Relaxed structures: P63/mmc NiAs(10-10) on C2/m Sb2AsS2(20-1)

8 cells of NiAs(10-10) on 3 of Sb2AsS2(20-1), with [1-211] along [112]; the film is strained by −1.8% and −4.2% in the plane and +3.2% along its normal. The learned potential PET-MAD placed the film on the substrate, for up to three pairs of terminations. DFT then relaxed up to 6 Å on each side of the interface, with the rest of the substrate held and the rest of the film rigid, and the same atoms of each slab alone.

The interface (94 As, 64 Ni, 60 S and 60 Sb atoms), relaxed in r2SCAN+rVV10:
278
Lattice="1.9717 11.4368 0 -11.8304 0 0 0 0 51.84" pbc="T T F"
Sb -9.865 3.237 6.55
Sb -5.921 3.237 6.55
Sb -1.978 3.237 6.55
S -7.887 0.344 6.729
S -3.943 0.344 6.729
S 0 0.344 6.729
As -7.893 5.046 6.748
As -3.95 5.046 6.748
As -0.006 5.046 6.748
Sb -7.886 9.792 6.746
Sb -3.942 9.792 6.746
Sb 0.001 9.792 6.746
S -9.858 7.943 6.988
S -5.915 7.943 6.988
S -1.972 7.943 6.988
S -9.858 2.508 8.902
S -5.915 2.508 8.902
S -1.971 2.508 8.902
Sb -7.887 0.656 9.141
Sb -3.944 0.656 9.141
Sb 0 0.656 9.141
As -7.893 5.412 9.143
As -3.949 5.412 9.143
As -0.006 5.412 9.143
S -7.883 10.097 9.166
S -3.94 10.097 9.166
S 0.004 10.097 9.166
Sb -9.864 7.231 9.369
Sb -5.92 7.231 9.369
Sb -1.977 7.231 9.369
Sb -7.887 3.336 11.923
Sb -3.943 3.336 11.923
Sb 0 3.336 11.923
S -9.859 0.44 12.162
S -5.915 0.44 12.162
S -1.972 0.44 12.162
As -9.859 5.158 12.173
As -5.915 5.158 12.173
As -1.972 5.158 12.173
Sb -9.859 9.87 12.18
Sb -5.915 9.87 12.18
Sb -1.972 9.87 12.18
S -7.887 8.025 12.44
S -3.943 8.025 12.44
S 0 8.025 12.44
S -7.887 2.624 14.322
S -3.943 2.624 14.322
S 0 2.624 14.322
Sb -9.859 0.779 14.582
Sb -5.915 0.779 14.582
Sb -1.972 0.779 14.582
As -9.859 5.491 14.589
As -5.915 5.491 14.589
As -1.972 5.491 14.589
S -9.859 10.209 14.6
S -5.915 10.209 14.6
S -1.972 10.209 14.6
Sb -7.887 7.313 14.839
Sb -3.943 7.313 14.839
Sb 0 7.313 14.839
Sb -9.859 3.448 17.357
Sb -5.915 3.448 17.357
Sb -1.972 3.448 17.357
S -7.887 0.552 17.597
S -3.943 0.552 17.597
S 0 0.552 17.597
As -7.887 5.27 17.608
As -3.943 5.27 17.608
As 0 5.27 17.608
Sb -7.887 9.982 17.614
Sb -3.943 9.982 17.614
Sb 0 9.982 17.614
S -9.859 8.138 17.874
S -5.915 8.138 17.874
S -1.972 8.138 17.874
S -9.859 2.736 19.757
S -5.915 2.736 19.757
S -1.972 2.736 19.757
Sb -7.887 0.891 20.017
Sb -3.943 0.891 20.017
Sb 0 0.891 20.017
As -7.887 5.604 20.023
As -3.943 5.604 20.023
As 0 5.604 20.023
S -7.887 10.322 20.034
S -3.943 10.322 20.034
S 0 10.322 20.034
Sb -9.859 7.426 20.274
Sb -5.915 7.426 20.274
Sb -1.972 7.426 20.274
Sb -7.887 3.561 22.791
Sb -3.943 3.561 22.791
Sb 0 3.561 22.791
S -9.859 0.665 23.031
S -5.915 0.665 23.031
S -1.972 0.665 23.031
As -9.859 5.383 23.042
As -5.915 5.383 23.042
As -1.972 5.383 23.042
Sb -9.859 10.095 23.049
Sb -5.915 10.095 23.049
Sb -1.972 10.095 23.049
S -7.887 8.25 23.309
S -3.943 8.25 23.309
S 0 8.25 23.309
S -7.887 2.849 25.191
S -3.943 2.849 25.191
S 0 2.849 25.191
Sb -9.859 1.004 25.451
Sb -5.915 1.004 25.451
Sb -1.972 1.004 25.451
As -9.859 5.716 25.457
As -5.915 5.716 25.457
As -1.972 5.716 25.457
S -9.859 10.434 25.469
S -5.915 10.434 25.469
S -1.972 10.434 25.469
Sb -7.887 7.539 25.708
Sb -3.943 7.539 25.708
Sb 0 7.539 25.708
Sb -9.839 3.693 28.309
Sb -5.894 3.736 28.314
Sb -1.989 3.704 28.284
S -7.84 0.826 28.397
S -3.949 0.815 28.426
Sb -7.87 10.267 28.434
S -0.001 0.846 28.522
As 0.002 5.498 28.503
Sb -3.924 10.254 28.472
Sb 0.031 10.272 28.494
As -7.883 5.533 28.557
As -3.929 5.557 28.55
S -9.828 8.43 28.619
S -5.941 8.416 28.65
S -1.936 8.397 28.763
S -9.825 2.988 30.706
S -5.878 3.009 30.715
S -1.994 2.985 30.685
Sb -7.865 1.125 30.841
Sb -3.912 1.154 30.861
As 0.011 5.85 30.912
S -3.961 10.53 30.905
S -7.858 10.59 30.881
S 0.035 10.564 30.931
Sb 0.022 1.088 30.96
As -7.868 5.892 30.978
As -3.948 5.882 30.978
Sb -9.881 7.71 31.049
Sb -1.948 7.701 31.147
Sb -5.895 7.758 31.085
As -8.657 1.343 33.842
As -3.279 1.735 33.844
As -7.26 4.533 33.836
As -2.649 10.053 33.83
As -9.159 10.36 33.822
As -1.089 4.812 33.873
As -10.455 7.204 33.878
As -4.977 7.287 33.938
Ni -10.703 1.028 34.949
Ni -9.111 3.408 34.883
Ni -2.885 3.764 34.949
Ni -5.145 4.899 34.893
Ni -0.745 6.948 34.891
Ni -8.66 8.356 34.922
Ni -5.104 0.632 34.962
Ni -1.264 1.931 35.027
Ni -6.868 2.489 34.982
Ni -10.921 5.174 35.021
Ni -6.895 6.554 35.029
Ni -3.03 7.989 34.973
Ni 0.897 9.217 35.008
Ni -4.703 9.737 34.967
Ni -7.093 10.675 34.951
Ni -0.861 11.152 34.992
As -2.942 5.876 35.798
As -7.146 0.318 35.929
As -4.826 2.852 35.919
As -11.19 3.076 35.858
As -8.885 5.831 35.885
As -6.62 8.656 35.906
As -1.159 8.977 35.935
As 1.203 11.374 35.942
As -9.872 0.156 37.017
As -3.985 0.18 37.02
As -1.965 2.972 37.001
As -8.024 3.13 36.97
As -5.814 5.75 36.982
As -0.12 5.992 36.982
As -9.753 8.622 37
As -3.973 8.771 37.019
Ni -1.981 0.843 38.044
Ni -9.938 2.304 38.022
Ni -2.03 5.142 38.011
Ni 0.032 8.101 38.046
Ni -7.912 0.939 38.1
Ni -3.943 2.332 38.112
Ni -5.988 3.65 38.055
Ni -0.02 3.796 38.076
Ni -7.854 5.237 38.069
Ni -9.931 6.518 38.084
Ni -3.93 6.611 38.062
Ni -5.932 7.951 38.074
Ni -7.846 9.452 38.052
Ni -2.002 9.453 38.123
Ni -9.861 10.825 38.112
Ni -3.986 10.895 38.061
As -5.933 1.59 39.174
As -0.018 1.59 39.174
As -9.877 4.45 39.174
As -3.962 4.45 39.174
As -7.905 7.309 39.174
As -1.99 7.309 39.174
As -5.933 10.168 39.174
As -0.018 10.168 39.174
As -8.891 1.589 40.155
As -2.975 1.589 40.155
As -6.919 4.448 40.155
As -1.004 4.448 40.155
As -4.947 7.307 40.155
As 0.968 7.307 40.155
As -8.891 10.166 40.155
As -2.975 10.166 40.155
Ni -10.858 0.873 41.256
Ni -4.943 0.873 41.256
Ni -6.922 2.305 41.257
Ni -1.006 2.305 41.257
Ni -8.886 3.733 41.256
Ni -2.971 3.733 41.256
Ni -10.865 5.165 41.257
Ni -4.95 5.165 41.257
Ni -6.915 6.592 41.256
Ni -1 6.592 41.256
Ni -8.893 8.024 41.257
Ni -2.978 8.024 41.257
Ni -4.943 9.451 41.256
Ni 0.972 9.451 41.256
Ni -6.922 10.883 41.257
Ni -1.006 10.883 41.257
As -6.919 0.16 42.313
As -1.003 0.16 42.313
As -10.862 3.02 42.313
As -4.947 3.02 42.313
As -8.89 5.879 42.313
As -2.975 5.879 42.313
As -6.919 8.738 42.313
As -1.003 8.738 42.313
As -9.876 0.157 43.405
As -3.961 0.157 43.405
As -7.904 3.016 43.405
As -1.989 3.016 43.405
As -5.932 5.876 43.405
As -0.017 5.876 43.405
As -9.876 8.735 43.405
As -3.961 8.735 43.405
Ni -7.871 0.868 44.328
Ni -1.956 0.868 44.328
Ni -9.905 2.306 44.324
Ni -3.99 2.306 44.324
Ni -5.899 3.727 44.328
Ni 0.016 3.727 44.328
Ni -7.934 5.166 44.324
Ni -2.018 5.166 44.324
Ni -9.842 6.586 44.328
Ni -3.927 6.586 44.328
Ni -5.962 8.025 44.324
Ni -0.047 8.025 44.324
Ni -7.871 9.445 44.328
Ni -1.956 9.445 44.328
Ni -9.905 10.884 44.324
Ni -3.99 10.884 44.324
As -5.929 1.588 45.453
As -0.014 1.588 45.453
As -9.873 4.447 45.453
As -3.957 4.447 45.453
As -7.901 7.306 45.453
As -1.986 7.306 45.453
As -5.929 10.165 45.453
As -0.014 10.165 45.453

The strained slab of P63/mmc NiAs(10-10) alone (64 As and 64 Ni atoms), relaxed in r2SCAN+rVV10:
128
Lattice="1.9717 11.4368 0 -11.8304 0 0 0 0 25.6" pbc="T T F"
As -8.697 1.582 7.039
As -0.642 4.339 6.967
As -7.116 4.723 6.968
As -4.661 7.139 6.958
As 0.674 7.477 6.964
As -8.763 10.042 7.038
As -3.314 10.304 6.988
As -2.992 1.677 7.079
Ni -10.865 0.895 8.093
Ni -1.057 2.32 8.147
Ni -6.713 2.627 8.053
Ni -2.706 4.07 8.109
Ni -5.085 5.03 8.105
Ni -10.669 5.462 8.091
Ni -1.115 6.336 8.134
Ni -6.696 6.851 8.102
Ni -9.109 7.796 8.11
Ni -2.883 8.285 8.141
Ni -5.136 9.177 8.053
Ni 1.06 9.539 8.126
Ni -1.235 10.582 8.101
Ni -4.879 0.882 8.152
Ni -8.884 3.637 8.159
Ni -6.925 10.979 8.161
As -6.895 0.203 8.992
As -1.159 0.197 8.978
As -4.644 2.991 9.022
As -10.912 3.138 9.022
As -8.616 5.777 9.06
As -3.181 6.105 9.05
As -0.832 8.533 9.066
As -7.181 8.868 9.05
As -9.977 0.293 10.149
As -7.77 2.94 10.136
As -4.044 8.863 10.138
As -3.885 0.091 10.152
As -2.002 3.112 10.171
As -5.922 5.911 10.168
As 0.043 5.853 10.154
As -9.853 8.746 10.168
Ni -7.94 0.828 11.204
Ni -1.954 0.928 11.18
Ni -3.952 2.287 11.211
Ni -9.804 2.405 11.213
Ni -0.014 3.724 11.238
Ni -5.872 3.77 11.208
Ni -7.887 5.13 11.237
Ni -1.966 5.229 11.214
Ni -9.831 6.611 11.2
Ni -3.95 6.666 11.235
Ni -5.961 8.047 11.209
Ni -2.007 9.415 11.203
Ni -7.89 9.539 11.224
Ni -9.902 10.891 11.206
Ni -3.916 10.969 11.236
Ni 0.007 8.032 11.253
As -5.918 1.616 12.319
As -0.003 1.616 12.319
As -9.861 4.475 12.319
As -3.946 4.475 12.319
As -7.89 7.335 12.319
As -1.974 7.335 12.319
As -5.918 10.194 12.319
As -0.003 10.194 12.319
As -8.875 1.615 13.3
As -2.96 1.615 13.3
As -6.904 4.474 13.3
As -0.988 4.474 13.3
As -4.932 7.333 13.3
As 0.983 7.333 13.3
As -8.875 10.192 13.3
As -2.96 10.192 13.3
Ni -10.843 0.899 14.401
Ni -4.928 0.899 14.401
Ni -6.906 2.331 14.402
Ni -0.991 2.331 14.402
Ni -8.871 3.758 14.401
Ni -2.956 3.758 14.401
Ni -10.85 5.19 14.402
Ni -4.935 5.19 14.402
Ni -6.899 6.617 14.401
Ni -0.984 6.617 14.401
Ni -8.878 8.05 14.402
Ni -2.963 8.05 14.402
Ni -4.928 9.477 14.401
Ni 0.988 9.477 14.401
Ni -6.906 10.909 14.402
Ni -0.991 10.909 14.402
As -6.903 0.186 15.458
As -0.988 0.186 15.458
As -10.847 3.045 15.458
As -4.932 3.045 15.458
As -8.875 5.904 15.458
As -2.96 5.904 15.458
As -6.903 8.764 15.458
As -0.988 8.764 15.458
As -9.861 0.183 16.55
As -3.945 0.183 16.55
As -7.889 3.042 16.55
As -1.974 3.042 16.55
As -5.917 5.901 16.55
As -0.002 5.901 16.55
As -9.86 8.76 16.55
As -3.945 8.76 16.55
Ni -7.855 0.893 17.473
Ni -1.94 0.893 17.473
Ni -9.89 2.332 17.468
Ni -3.975 2.332 17.468
Ni -5.884 3.752 17.473
Ni 0.032 3.752 17.473
Ni -7.918 5.191 17.468
Ni -2.003 5.191 17.468
Ni -9.827 6.612 17.473
Ni -3.912 6.612 17.473
Ni -5.947 8.05 17.468
Ni -0.031 8.05 17.468
Ni -7.855 9.471 17.473
Ni -1.94 9.471 17.473
Ni -9.89 10.91 17.468
Ni -3.975 10.91 17.468
As -5.914 1.613 18.598
As 0.001 1.613 18.598
As -9.857 4.473 18.598
As -3.942 4.473 18.598
As -7.886 7.332 18.598
As -1.97 7.332 18.598
As -5.914 10.191 18.598
As 0.001 10.191 18.598
